Relaxed structures: I4/mcm Ta5Si3(110) on F-43m InAs(110)

3 cells of Ta5Si3(110) on 4 of InAs(110), with [1-11] along [1-1-2]; the film is strained by +0.1% and −2.2% in the plane and +0.7% along its normal. The learned potential PET-MAD placed the film on the substrate, for up to three pairs of terminations. DFT then relaxed up to 6 Å on each side of the interface, with the rest of the substrate held and the rest of the film rigid, and the same atoms of each slab alone.

The interface (44 As, 44 In, 36 Si and 60 Ta atoms), relaxed in r2SCAN+rVV10:
184
Lattice="4.3047 6.0877 0 -12.914 6.0877 0 0 0 50.4" pbc="T T F"
As -2.147 1.722 6.849
As -10.756 7.81 6.849
As -6.452 7.81 6.849
As -2.147 7.81 6.849
In 0.003 0.433 7.581
In -8.607 6.521 7.581
In -4.302 6.521 7.581
In 0.003 6.521 7.581
In -2.143 3.034 9.16
In -10.752 9.122 9.16
In -6.447 9.122 9.16
In -2.143 9.122 9.16
As -8.6 4.554 9.283
As -4.296 4.554 9.283
As 0.009 4.554 9.283
As -8.6 10.642 9.283
In 0.003 0.021 11.435
As -2.148 1.553 11.376
In -8.606 6.109 11.435
In -4.302 6.109 11.435
In 0.003 6.109 11.435
As -10.758 7.641 11.376
As -6.453 7.641 11.376
As -2.148 7.641 11.376
In -6.457 3.044 13.552
In -2.152 3.044 13.552
In 2.152 3.044 13.552
As -8.609 4.566 13.552
As -4.305 4.566 13.552
As 0 4.566 13.552
In -6.457 9.132 13.552
As -8.609 10.653 13.552
In 0 0 15.705
As -2.152 1.522 15.705
In -8.609 6.088 15.705
In -4.305 6.088 15.705
In 0 6.088 15.705
As -10.762 7.61 15.705
As -6.457 7.61 15.705
As -2.152 7.61 15.705
In -6.457 3.044 17.857
In -2.152 3.044 17.857
In 2.152 3.044 17.857
As -8.609 4.566 17.857
As -4.305 4.566 17.857
As 0 4.566 17.857
In -6.457 9.132 17.857
As -8.609 10.653 17.857
In 0 0 20.009
As -2.152 1.522 20.009
In -8.609 6.088 20.009
In -4.305 6.088 20.009
In 0 6.088 20.009
As -10.762 7.61 20.009
As -6.457 7.61 20.009
As -2.152 7.61 20.009
In -6.457 3.044 22.162
In -2.152 3.044 22.162
In 2.152 3.044 22.162
As -8.609 4.566 22.162
As -4.305 4.566 22.162
As 0 4.566 22.162
In -6.457 9.132 22.162
As -8.609 10.653 22.162
In 0.012 6.078 24.241
As -2.149 7.545 24.212
As -2.142 1.453 24.311
In -4.318 6.091 24.336
In -8.543 6.185 24.271
As -10.75 7.609 24.294
In -8.58 12.152 24.336
As -6.406 7.737 24.461
In -6.566 3.146 26.158
As -0.108 4.374 26.185
In 2.158 3.063 26.431
As -4.301 4.491 26.449
As -8.601 4.798 26.507
In -2.238 2.81 26.573
As -8.678 10.76 26.591
In -6.455 9.279 26.732
In -0.752 5.803 28.243
As -10.489 7.613 28.548
As -2.443 8.04 28.467
In -7.061 5.503 28.563
In -3.827 4.848 29.047
In 3.688 5.582 29.017
As -6.45 8.157 29.243
As -2.246 1.906 29.271
Si 1.382 3.016 30.524
Ta -8.835 7.897 30.508
Ta -4.075 8.055 30.517
Ta -6.145 3.609 30.589
Ta -1.206 4.146 30.565
Ta 1.114 5.768 30.581
Ta -11.146 6.216 30.59
Si -8.71 4.905 30.703
Si -1.425 6.973 30.757
Ta -0.614 1.412 31.433
Ta -6.52 6.37 31.417
Ta -3.738 2.438 31.468
Ta -6.463 9.596 31.477
Ta -9.447 10.459 31.613
Ta -3.465 5.539 31.713
Ta -10.771 8.018 32.943
Si -1.911 3.567 32.986
Ta -7.945 3.922 33.011
Ta 0.702 3.949 33.004
Si -5.33 4.248 33.006
Si -11.951 5.657 32.998
Ta -9.334 5.984 33.021
Si 1.885 6.34 32.969
Si -4.851 7.677 32.971
Ta -2.208 7.979 33.045
Si -8.148 8.319 32.976
Ta -0.734 5.954 33.078
Ta -0.636 1.479 34.422
Ta -3.727 2.34 34.435
Ta -6.582 6.385 34.419
Ta -6.379 9.604 34.427
Ta -9.458 10.47 34.447
Ta -3.506 5.527 34.478
Si 1.428 2.898 35.324
Si -8.634 4.951 35.349
Si -1.468 6.99 35.376
Ta -6.024 3.754 35.521
Ta -1.205 4.111 35.519
Ta 1.16 5.778 35.503
Ta -11.25 6.155 35.506
Ta -8.878 7.799 35.501
Ta -4.093 8.186 35.509
Si -2.179 1.907 36.534
Si -3.613 3.936 36.532
Si -5.048 5.966 36.534
Si 3.561 5.965 36.532
Si -6.483 7.994 36.532
Si -7.918 10.024 36.534
Ta 0.235 2.089 37.555
Ta 2.581 3.75 37.553
Ta -7.463 5.779 37.553
Ta -2.635 6.148 37.555
Ta -0.289 7.809 37.553
Ta -5.505 10.206 37.555
Si -0.025 4.947 37.735
Si -10.069 6.976 37.735
Si -2.895 9.005 37.735
Ta -2.073 3.503 38.614
Ta -5.155 4.366 38.613
Ta 2.019 6.395 38.613
Ta -4.942 7.562 38.614
Ta -8.025 8.424 38.613
Ta -7.812 11.62 38.614
Si -0.486 1.576 40.061
Si -3.87 2.23 40.061
Ta -7.915 3.928 40.07
Ta 0.69 3.936 40.068
Si -3.356 5.635 40.061
Ta -9.354 5.965 40.068
Ta -0.74 5.958 40.07
Si -6.74 6.288 40.061
Ta -10.784 7.987 40.07
Ta -2.18 7.994 40.068
Si -6.226 9.693 40.061
Si -9.609 10.347 40.061
Ta -2.06 3.508 41.482
Ta -5.165 4.355 41.482
Ta 2.009 6.384 41.482
Ta -4.93 7.566 41.482
Ta -8.035 8.414 41.482
Ta -7.8 11.625 41.482
Ta 0.235 2.084 42.53
Ta 2.587 3.749 42.53
Si -0.025 4.946 42.507
Ta -7.457 5.778 42.53
Ta -2.635 6.143 42.53
Si -10.069 6.975 42.507
Ta -0.283 7.807 42.53
Si -2.895 9.005 42.507
Ta -5.504 10.201 42.53
Si -2.176 1.904 43.599
Si -3.613 3.933 43.599
Si -5.046 5.962 43.599
Si 3.561 5.962 43.599
Si -6.483 7.991 43.599
Si -7.916 10.021 43.599

The strained slab of I4/mcm Ta5Si3(110) alone (36 Si and 60 Ta atoms), relaxed in r2SCAN+rVV10:
96
Lattice="4.3047 6.0877 0 -12.914 6.0877 0 0 0 26.88" pbc="T T F"
Si 1.416 2.894 6.912
Si -8.628 4.923 6.912
Si -1.454 6.953 6.912
Ta -6.02 3.726 6.964
Ta -1.192 4.091 6.964
Ta 1.154 5.755 6.964
Ta -11.236 6.12 6.965
Ta -8.89 7.785 6.964
Ta -4.061 8.15 6.965
Ta -0.632 1.413 7.914
Ta -3.71 2.346 7.914
Ta -3.502 5.471 7.914
Ta -6.58 6.404 7.914
Ta -6.372 9.53 7.914
Ta -9.45 10.463 7.914
Ta -7.918 3.908 9.35
Ta -0.744 5.937 9.35
Ta -10.788 7.966 9.35
Si -1.908 3.576 9.358
Ta 0.706 3.909 9.35
Si -5.304 4.241 9.358
Ta -9.338 5.938 9.35
Si 1.87 6.27 9.358
Si -4.778 7.634 9.358
Ta -2.164 7.968 9.35
Si -8.174 8.3 9.358
Si -7.648 11.693 9.358
Ta -0.628 1.445 10.795
Ta -3.715 2.314 10.795
Ta -3.498 5.503 10.795
Ta -6.585 6.372 10.795
Ta -6.367 9.562 10.795
Ta -9.454 10.431 10.795
Si 1.416 2.893 11.694
Si -8.628 4.923 11.694
Si -1.454 6.952 11.694
Ta -6.011 3.722 11.867
Ta -1.2 4.095 11.867
Ta 1.163 5.751 11.867
Ta -11.245 6.125 11.867
Ta -8.881 7.78 11.867
Ta -4.07 8.154 11.867
Si -2.171 1.88 12.889
Si -3.606 3.909 12.887
Si -5.041 5.939 12.889
Si 3.569 5.939 12.887
Si -6.476 7.968 12.887
Si -7.91 9.997 12.889
Ta 0.243 2.063 13.91
Ta 2.589 3.724 13.908
Ta -7.455 5.753 13.908
Ta -2.627 6.121 13.91
Ta -0.281 7.782 13.908
Ta -5.497 10.18 13.91
Si -0.017 4.92 14.09
Si -10.062 6.949 14.09
Si -2.887 8.978 14.09
Ta -2.065 3.477 14.969
Ta -5.147 4.339 14.968
Ta 2.027 6.369 14.968
Ta -4.935 7.535 14.969
Ta -8.017 8.398 14.968
Ta -7.805 11.594 14.969
Si -0.479 1.55 16.416
Si -3.862 2.203 16.416
Ta -7.907 3.902 16.425
Ta 0.698 3.909 16.423
Si -3.349 5.608 16.416
Ta -9.347 5.938 16.423
Ta -0.733 5.931 16.425
Si -6.732 6.262 16.416
Ta -10.777 7.96 16.425
Ta -2.172 7.967 16.423
Si -6.218 9.666 16.416
Si -9.601 10.32 16.416
Ta -2.052 3.481 17.837
Ta -5.158 4.329 17.837
Ta 2.017 6.358 17.837
Ta -4.922 7.54 17.837
Ta -8.027 8.387 17.837
Ta -7.792 11.598 17.837
Ta 0.243 2.058 18.885
Ta 2.595 3.722 18.885
Si -0.017 4.919 18.862
Ta -7.45 5.751 18.885
Ta -2.627 6.116 18.885
Si -10.061 6.949 18.862
Ta -0.275 7.78 18.885
Si -2.887 8.978 18.862
Ta -5.497 10.175 18.885
Si -2.169 1.877 19.954
Si -3.605 3.906 19.954
Si -5.039 5.935 19.954
Si 3.569 5.935 19.954
Si -6.475 7.964 19.954
Si -7.908 9.994 19.954

The interface (44 As, 44 In, 36 Si and 60 Ta atoms), relaxed in r2SCAN+rVV10:
184
Lattice="4.3047 6.0877 0 -12.914 6.0877 0 0 0 50.4" pbc="T T F"
As -2.147 1.722 7.118
As -10.756 7.81 7.118
As -6.452 7.81 7.118
As -2.147 7.81 7.118
In 0.003 0.433 7.851
In -8.607 6.521 7.851
In -4.302 6.521 7.851
In 0.003 6.521 7.851
In -2.143 3.034 9.43
In -10.752 9.122 9.43
In -6.447 9.122 9.43
In -2.143 9.122 9.43
As -8.6 4.554 9.552
As -4.296 4.554 9.552
As 0.009 4.554 9.552
As -8.6 10.642 9.552
As -2.148 1.553 11.645
As -10.758 7.641 11.645
As -6.453 7.641 11.645
As -2.148 7.641 11.645
In 0.003 0.021 11.704
In -8.606 6.109 11.704
In -4.302 6.109 11.704
In 0.003 6.109 11.704
In -6.457 3.044 13.822
In -2.152 3.044 13.822
In 2.152 3.044 13.822
As -8.609 4.566 13.822
As -4.305 4.566 13.822
As 0 4.566 13.822
In -6.457 9.132 13.822
As -8.609 10.653 13.822
In 0 0 15.974
As -2.152 1.522 15.974
In -8.609 6.088 15.974
In -4.305 6.088 15.974
In 0 6.088 15.974
As -10.762 7.61 15.974
As -6.457 7.61 15.974
As -2.152 7.61 15.974
In -6.457 3.044 18.126
In -2.152 3.044 18.126
In 2.152 3.044 18.126
As -8.609 4.566 18.126
As -4.305 4.566 18.126
As 0 4.566 18.126
In -6.457 9.132 18.126
As -8.609 10.653 18.126
In 0 0 20.279
As -2.152 1.522 20.279
In -8.609 6.088 20.279
In -4.305 6.088 20.279
In 0 6.088 20.279
As -10.762 7.61 20.279
As -6.457 7.61 20.279
As -2.152 7.61 20.279
In -6.457 3.044 22.431
In -2.152 3.044 22.431
In 2.152 3.044 22.431
As -8.609 4.566 22.431
As -4.305 4.566 22.431
As 0 4.566 22.431
In -6.457 9.132 22.431
As -8.609 10.653 22.431
In -8.625 6.118 24.49
In -4.205 6.205 24.491
As -10.787 7.546 24.48
As -2.137 1.49 24.627
In -0.045 6.159 24.555
As -6.443 7.574 24.58
In -8.606 12.109 24.607
As -2.103 7.814 24.72
As 0.026 4.452 26.558
As -8.827 4.58 26.586
In -10.7 9.065 26.578
As -8.448 10.409 26.624
In -2.244 3.075 26.732
As -4.111 4.925 26.747
In -6.404 3.548 26.769
In -6.355 8.732 26.974
In -9.294 6.065 28.693
As -11.279 7.783 28.824
In -2.776 6.196 28.857
In -8.682 11.541 28.937
In 0.456 5.295 28.954
As -6.071 7.018 29.171
As -2.937 2.402 29.259
As -6.679 3.179 29.382
Ta 2.29 3.475 30.711
Ta -4.742 4.45 30.692
Ta -0.66 7.509 30.69
Ta -7.679 8.464 30.721
Ta -7.625 5.364 30.76
Ta 2.338 6.49 30.805
Si 0.175 1.914 31.549
Si -2.632 5.885 31.53
Si -5.582 10.05 31.451
Ta -10.094 6.788 31.668
Ta -2.397 3.117 31.784
Ta -0.058 4.775 31.838
Ta -5.319 7.221 31.793
Ta -8.193 11.225 31.818
Ta -2.955 8.804 31.901
Si -4.823 2.948 32.792
Si -6.237 4.958 32.792
Si 2.338 4.955 32.829
Si -7.719 6.962 32.786
Si 0.878 7.011 32.799
Si -9.155 8.999 32.756
Ta -1.002 1.098 33.803
Ta 1.364 2.734 33.783
Ta -8.682 4.757 33.765
Ta -3.866 5.174 33.781
Ta -1.506 6.795 33.786
Ta -6.747 9.22 33.758
Si -1.255 3.941 33.999
Si -11.275 5.999 33.959
Si -4.155 7.998 34.014
Ta -3.303 2.498 34.864
Ta -6.386 3.365 34.859
Ta 0.791 5.396 34.875
Ta -6.189 6.553 34.86
Ta -9.244 7.433 34.859
Ta -9.018 10.609 34.865
Ta -0.537 2.933 36.321
Si 2.073 3.263 36.32
Si -4.58 4.629 36.32
Ta -1.97 4.962 36.32
Si -7.971 5.292 36.32
Si 2.594 6.658 36.32
Ta -12.014 6.992 36.32
Ta -3.407 6.992 36.321
Si -0.796 7.321 36.32
Si -7.45 8.687 36.32
Ta -4.839 9.021 36.32
Ta -6.277 11.05 36.321
Ta -3.302 2.502 37.768
Ta -6.383 3.363 37.769
Ta 0.792 5.392 37.769
Ta -6.172 6.56 37.768
Ta -9.252 7.421 37.769
Ta -9.042 10.618 37.768
Si -1.255 3.948 38.655
Si -11.3 5.977 38.655
Si -4.125 8.006 38.655
Ta -1.003 1.082 38.825
Ta 1.366 2.756 38.825
Ta -8.678 4.785 38.825
Ta -3.873 5.14 38.825
Ta -1.504 6.814 38.825
Ta -6.743 9.199 38.825
Si -4.842 2.934 39.888
Si -6.276 4.963 39.887
Si 2.333 4.963 39.888
Si -7.711 6.992 39.888
Si 0.898 6.992 39.887
Si -9.146 9.021 39.887
Ta -2.419 3.123 40.805
Ta -0.089 4.772 40.802
Ta -10.134 6.801 40.802
Ta -5.289 7.182 40.805
Ta -2.959 8.83 40.802
Ta -8.159 11.241 40.805
Si 0.182 1.917 40.999
Si -2.687 5.975 40.999
Si -5.557 10.034 40.999
Ta 2.222 3.36 42.026
Ta -4.726 4.535 42.026
Ta -7.822 5.389 42.026
Ta 2.448 6.564 42.026
Ta -0.648 7.418 42.026
Ta -7.596 8.593 42.026
Ta -0.54 2.938 43.232
Ta -1.971 4.961 43.246
Ta -12.015 6.991 43.246
Ta -3.41 6.996 43.232
Ta -4.841 9.02 43.246
Ta -6.28 11.055 43.232
Si -3.125 2.625 43.371
Si -6.559 3.244 43.373
Si 0.616 5.273 43.373
Si -5.995 6.684 43.371
Si -9.429 7.302 43.373
Si -8.865 10.742 43.371

The strained slab of I4/mcm Ta5Si3(110) alone (36 Si and 60 Ta atoms), relaxed in r2SCAN+rVV10:
96
Lattice="4.3047 6.0877 0 -12.914 6.0877 0 0 0 25.6" pbc="T T F"
Ta 2.405 3.489 6.507
Ta -4.868 4.432 6.507
Ta -7.639 5.518 6.507
Ta 2.307 6.462 6.507
Ta -0.464 7.547 6.507
Ta -7.738 8.491 6.507
Si 0.204 1.931 7.07
Si -2.666 5.99 7.07
Si -5.536 10.048 7.07
Ta -2.444 3.114 7.512
Ta -0.018 4.807 7.512
Ta -10.062 6.837 7.512
Ta -5.314 7.172 7.512
Ta -2.888 8.866 7.512
Ta -8.184 11.231 7.512
Si -4.818 2.946 8.56
Si -6.253 4.975 8.555
Si 2.356 4.975 8.56
Si -7.688 7.004 8.56
Si 0.921 7.004 8.555
Si -9.123 9.034 8.555
Ta -0.963 1.122 9.445
Ta 1.37 2.741 9.445
Ta -8.674 4.77 9.445
Ta -3.833 5.181 9.445
Ta -1.5 6.799 9.445
Ta -6.702 9.239 9.445
Si -1.231 3.96 9.687
Si -11.276 5.99 9.687
Si -4.101 8.019 9.687
Ta -3.278 2.514 10.592
Ta -6.359 3.377 10.591
Ta 0.815 5.407 10.591
Ta -6.147 6.573 10.592
Ta -9.229 7.436 10.591
Ta -9.017 10.631 10.592
Ta -0.515 2.947 12.03
Si 2.096 3.276 12.029
Si -4.558 4.643 12.029
Ta -1.947 4.976 12.029
Si -7.948 5.306 12.029
Si 2.617 6.672 12.029
Ta -11.991 7.005 12.029
Ta -3.384 7.005 12.03
Si -0.774 7.335 12.029
Si -7.428 8.701 12.029
Ta -4.817 9.035 12.029
Ta -6.254 11.064 12.03
Ta -3.28 2.515 13.477
Ta -6.36 3.377 13.478
Ta 0.814 5.406 13.478
Ta -6.15 6.574 13.477
Ta -9.23 7.435 13.478
Ta -9.019 10.632 13.477
Si -1.233 3.961 14.364
Si -11.277 5.991 14.364
Si -4.103 8.02 14.364
Ta -0.981 1.096 14.534
Ta 1.388 2.769 14.534
Ta -8.656 4.799 14.534
Ta -3.851 5.154 14.534
Ta -1.482 6.828 14.534
Ta -6.72 9.213 14.534
Si -4.819 2.947 15.597
Si -6.254 4.976 15.596
Si 2.355 4.977 15.597
Si -7.689 7.006 15.597
Si 0.921 7.006 15.596
Si -9.123 9.035 15.596
Ta -2.397 3.137 16.514
Ta -0.067 4.785 16.511
Ta -10.111 6.815 16.511
Ta -5.266 7.196 16.514
Ta -2.937 8.844 16.511
Ta -8.136 11.254 16.514
Si 0.205 1.93 16.708
Si -2.665 5.989 16.708
Si -5.535 10.047 16.708
Ta 2.245 3.373 17.735
Ta -4.704 4.548 17.735
Ta -7.8 5.402 17.735
Ta 2.471 6.578 17.735
Ta -0.625 7.432 17.735
Ta -7.574 8.607 17.735
Ta -0.518 2.952 18.941
Ta -10.562 4.981 18.941
Ta -3.387 7.01 18.941
Ta -1.949 4.975 18.955
Ta -11.993 7.004 18.955
Ta -4.818 9.034 18.955
Si -3.103 2.639 19.08
Si -6.536 3.258 19.082
Si 0.638 5.287 19.082
Si -5.972 6.697 19.08
Si -9.406 7.316 19.082
Si -8.842 10.756 19.08

The interface (44 As, 44 In, 36 Si and 60 Ta atoms), relaxed in r2SCAN+rVV10:
184
Lattice="4.3047 6.0877 0 -12.914 6.0877 0 0 0 50.4" pbc="T T F"
As -2.147 1.722 6.951
As -10.756 7.81 6.951
As -6.452 7.81 6.951
As -2.147 7.81 6.951
In 0.003 0.433 7.684
In -8.607 6.521 7.684
In -4.302 6.521 7.684
In 0.003 6.521 7.684
In -2.143 3.034 9.263
In -10.752 9.122 9.263
In -6.447 9.122 9.263
In -2.143 9.122 9.263
As -8.6 4.554 9.385
As -4.296 4.554 9.385
As 0.009 4.554 9.385
As -8.6 10.642 9.385
In 0.003 0.021 11.537
As -2.148 1.553 11.478
In -8.606 6.109 11.537
In -4.302 6.109 11.537
In 0.003 6.109 11.537
As -10.758 7.641 11.478
As -6.453 7.641 11.478
As -2.148 7.641 11.478
In -6.457 3.044 13.655
In -2.152 3.044 13.655
In 2.152 3.044 13.655
As -8.609 4.566 13.655
As -4.305 4.566 13.655
As 0 4.566 13.655
In -6.457 9.132 13.655
As -8.609 10.653 13.655
In 0 0 15.807
As -2.152 1.522 15.807
In -8.609 6.088 15.807
In -4.305 6.088 15.807
In 0 6.088 15.807
As -10.762 7.61 15.807
As -6.457 7.61 15.807
As -2.152 7.61 15.807
In -6.457 3.044 17.959
In -2.152 3.044 17.959
In 2.152 3.044 17.959
As -8.609 4.566 17.959
As -4.305 4.566 17.959
As 0 4.566 17.959
In -6.457 9.132 17.959
As -8.609 10.653 17.959
In 0 0 20.112
As -2.152 1.522 20.112
In -8.609 6.088 20.112
In -4.305 6.088 20.112
In 0 6.088 20.112
As -10.762 7.61 20.112
As -6.457 7.61 20.112
As -2.152 7.61 20.112
In -6.457 3.044 22.264
In -2.152 3.044 22.264
In 2.152 3.044 22.264
As -8.609 4.566 22.264
As -4.305 4.566 22.264
As 0 4.566 22.264
In -6.457 9.132 22.264
As -8.609 10.653 22.264
In -8.516 6.211 24.299
As -2.175 1.483 24.428
In -4.276 6.138 24.387
As -10.778 7.533 24.362
As -2.102 7.611 24.382
In 0.001 5.994 24.451
In 4.255 6.034 24.455
As -6.375 7.739 24.515
In 2.075 3.056 26.409
In -6.346 3.246 26.354
As -4.159 4.603 26.515
As -8.518 4.763 26.465
As -0.136 4.43 26.582
As -8.609 10.555 26.642
In -2.265 2.743 26.806
In -6.319 9.211 26.796
In 0.877 6.349 28.208
In -7.88 6.321 28.446
As -2.138 7.692 28.431
As -11.367 7.552 28.68
In 3.776 5.659 28.929
In -3.985 5.784 28.897
As -5.825 7.838 29.062
As -2.807 3.17 29.603
Si 1.646 3.086 30.436
Si 0.175 5.08 30.448
Si -2.714 8.994 30.432
Si -8.45 4.893 30.458
Si -1.207 7.04 30.546
Si -9.81 7.08 30.459
Ta -7.44 7.253 31.421
Ta -4.592 3.196 31.534
Ta -2.21 4.862 31.503
Ta 2.629 5.252 31.493
Ta -12.249 6.882 31.484
Ta -5.143 8.858 31.486
Si -1.891 1.947 31.561
Si -7.698 10.109 31.593
Si -4.814 6.016 31.652
Ta 0.097 3.452 32.522
Ta -6.867 4.597 32.524
Ta -9.974 5.455 32.492
Ta -9.726 8.673 32.503
Ta 0.351 6.652 32.592
Ta -2.802 7.501 32.572
Ta -2.657 3.014 33.937
Si -8.182 6.736 33.936
Ta -1.221 0.98 33.996
Si -5.296 2.67 33.981
Si 1.9 4.701 33.966
Ta -4.111 5.026 33.999
Si -1.483 5.376 33.975
Ta -5.559 7.063 33.981
Si -11.513 7.402 33.955
Ta -6.984 9.088 33.984
Si -4.355 9.418 33.964
Ta -8.4 11.13 33.975
Ta 0.1 3.449 35.431
Ta -6.877 4.605 35.426
Ta -9.948 5.471 35.424
Ta 0.309 6.628 35.435
Ta -2.78 7.496 35.43
Ta -9.737 8.664 35.418
Si -1.955 1.997 36.311
Si -4.825 6.056 36.311
Si -7.695 10.114 36.311
Ta -4.561 3.195 36.49
Ta -2.216 4.858 36.491
Ta 2.613 5.225 36.49
Ta -12.26 6.887 36.491
Ta -7.431 7.254 36.49
Ta -5.086 8.916 36.491
Si 1.634 3.013 37.514
Si -8.411 5.043 37.514
Si 0.199 5.042 37.512
Si -9.845 7.072 37.512
Si -1.236 7.072 37.514
Si -2.671 9.101 37.512
Ta -0.781 2.827 38.533
Ta -5.997 5.225 38.535
Ta -3.651 6.886 38.533
Ta 1.178 7.254 38.535
Ta -8.867 9.283 38.535
Ta -6.52 10.944 38.533
Si -3.389 4.025 38.715
Si 3.786 6.055 38.715
Si -6.259 8.084 38.715
Ta -5.438 2.579 39.612
Ta 1.737 4.608 39.612
Ta -1.342 5.475 39.612
Ta -8.307 6.637 39.612
Ta -11.386 7.504 39.612
Ta -4.212 9.533 39.612
Si -0.07 3.331 41.031
Si -6.708 4.719 41.031
Si -10.115 5.36 41.031
Si 0.467 6.749 41.031
Si -2.94 7.389 41.031
Si -9.577 8.778 41.031
Ta -1.234 0.977 41.052
Ta -2.674 3.011 41.054
Ta -4.104 5.036 41.052
Ta -5.544 7.07 41.054
Ta -6.974 9.094 41.052
Ta -8.414 11.128 41.054
Ta -5.444 2.57 42.471
Ta 1.73 4.599 42.471
Ta -1.335 5.48 42.47
Ta -8.314 6.628 42.471
Ta -11.379 7.509 42.47
Ta -4.205 9.539 42.47
Ta -0.803 2.81 43.426
Ta -5.971 5.245 43.427
Ta -3.673 6.869 43.426
Ta 1.203 7.274 43.427
Ta -8.841 9.303 43.427
Ta -6.542 10.927 43.426
Si -3.392 4.026 43.48
Si 3.783 6.055 43.48
Si -6.262 8.085 43.48

The strained slab of I4/mcm Ta5Si3(110) alone (36 Si and 60 Ta atoms), relaxed in r2SCAN+rVV10:
96
Lattice="4.3047 6.0877 0 -12.914 6.0877 0 0 0 26.88" pbc="T T F"
Si 1.66 2.984 6.913
Si -8.384 5.013 6.913
Si 0.225 5.013 6.904
Si -9.819 7.042 6.904
Si -1.21 7.042 6.913
Si -2.644 9.072 6.904
Si -1.927 1.969 8.017
Ta -4.546 3.166 7.997
Ta -2.178 4.831 7.997
Ta 2.628 5.196 7.997
Si -4.797 6.028 8.017
Ta -12.222 6.86 7.997
Ta -7.416 7.225 7.998
Ta -5.047 8.889 7.997
Si -7.667 10.086 8.017
Ta 0.092 3.408 8.997
Ta -6.816 4.589 8.997
Ta -9.952 5.437 8.997
Ta 0.358 6.618 8.997
Ta -2.778 7.466 8.997
Ta -9.686 8.648 8.997
Si -5.276 2.643 10.437
Si 1.899 4.672 10.437
Si -1.448 5.354 10.437
Si -8.146 6.702 10.437
Si -11.492 7.383 10.437
Si -4.318 9.413 10.437
Ta -1.211 0.95 10.46
Ta -2.643 2.989 10.46
Ta -4.081 5.008 10.46
Ta -5.513 7.047 10.46
Ta -6.95 9.067 10.46
Ta -8.383 11.106 10.46
Ta 0.118 3.422 11.913
Ta -6.843 4.575 11.912
Ta -9.926 5.451 11.913
Ta 0.331 6.605 11.912
Ta -2.752 7.48 11.913
Ta -9.713 8.634 11.912
Si -1.928 1.969 12.787
Si -4.798 6.028 12.787
Si -7.668 10.086 12.787
Ta -4.535 3.168 12.966
Ta -2.189 4.83 12.967
Ta 2.64 5.197 12.966
Ta -12.233 6.859 12.967
Ta -7.404 7.226 12.966
Ta -5.059 8.889 12.967
Si 1.661 2.986 13.99
Si -8.384 5.015 13.99
Si 0.226 5.014 13.988
Si -9.818 7.044 13.988
Si -1.209 7.044 13.99
Si -2.644 9.073 13.988
Ta -0.754 2.8 15.009
Ta -5.97 5.197 15.011
Ta -3.624 6.858 15.009
Ta 1.204 7.226 15.011
Ta -8.84 9.256 15.011
Ta -6.494 10.916 15.009
Si -3.362 3.998 15.191
Si 3.812 6.027 15.191
Si -6.232 8.056 15.191
Ta -5.411 2.551 16.088
Ta 1.764 4.58 16.088
Ta -1.315 5.447 16.088
Ta -8.28 6.61 16.088
Ta -11.359 7.476 16.088
Ta -4.185 9.505 16.088
Ta -1.207 0.95 17.528
Ta -2.647 2.983 17.53
Si -0.044 3.303 17.507
Si -6.681 4.692 17.507
Ta -4.077 5.008 17.528
Si -10.088 5.332 17.507
Si 0.494 6.721 17.507
Ta -5.517 7.042 17.53
Si -2.913 7.362 17.507
Si -9.55 8.75 17.507
Ta -6.947 9.067 17.528
Ta -8.387 11.1 17.53
Ta 1.757 4.572 18.947
Ta -1.308 5.452 18.946
Ta -8.287 6.601 18.947
Ta -11.352 7.482 18.946
Ta -1.113 8.63 18.947
Ta -4.178 9.511 18.946
Ta -0.776 2.782 19.902
Ta -5.944 5.217 19.903
Ta -3.646 6.841 19.902
Ta 1.23 7.246 19.903
Ta -8.814 9.275 19.903
Ta -6.516 10.899 19.902
Si -3.365 3.998 19.956
Si 3.81 6.028 19.956
Si -6.235 8.057 19.956
